Relaxed crystal structures

HfCo3B2 (P6/mmm), no spin, relaxed in PBE:
{"group": "P6/mmm", "cell": {"a": 4.816, "c": 3.062}, "sites": [["Hf", "1a", 0, 0, 0], ["Co", "3g", 0.5, 0, 0.5], ["B", "2c", "1/3", "2/3", 0]]}

NbCo3B2 (R-3m), relaxed in PBE:
{"group": "R-3m", "cell": {"a": 8.323, "c": 8.804}, "sites": [["Nb", "3a", 0, 0, 0], ["Nb", "6c", 0, 0, 0.3299], ["Co", "9d", 0.5, 0, 0.5], ["Co", "18h", 0.1656, 0.8344, 0.5344], ["B", "18f", 0.3844, 0, 0]]}

TaCo3B2 (R-3m), relaxed in PBE:
{"group": "R-3m", "cell": {"a": 8.307, "c": 8.812}, "sites": [["Ta", "3a", 0, 0, 0], ["Ta", "6c", 0, 0, 0.3313], ["Co", "9d", 0.5, 0, 0.5], ["Co", "18h", 0.1658, 0.8342, 0.5344], ["B", "18f", 0.3843, 0, 0]]}
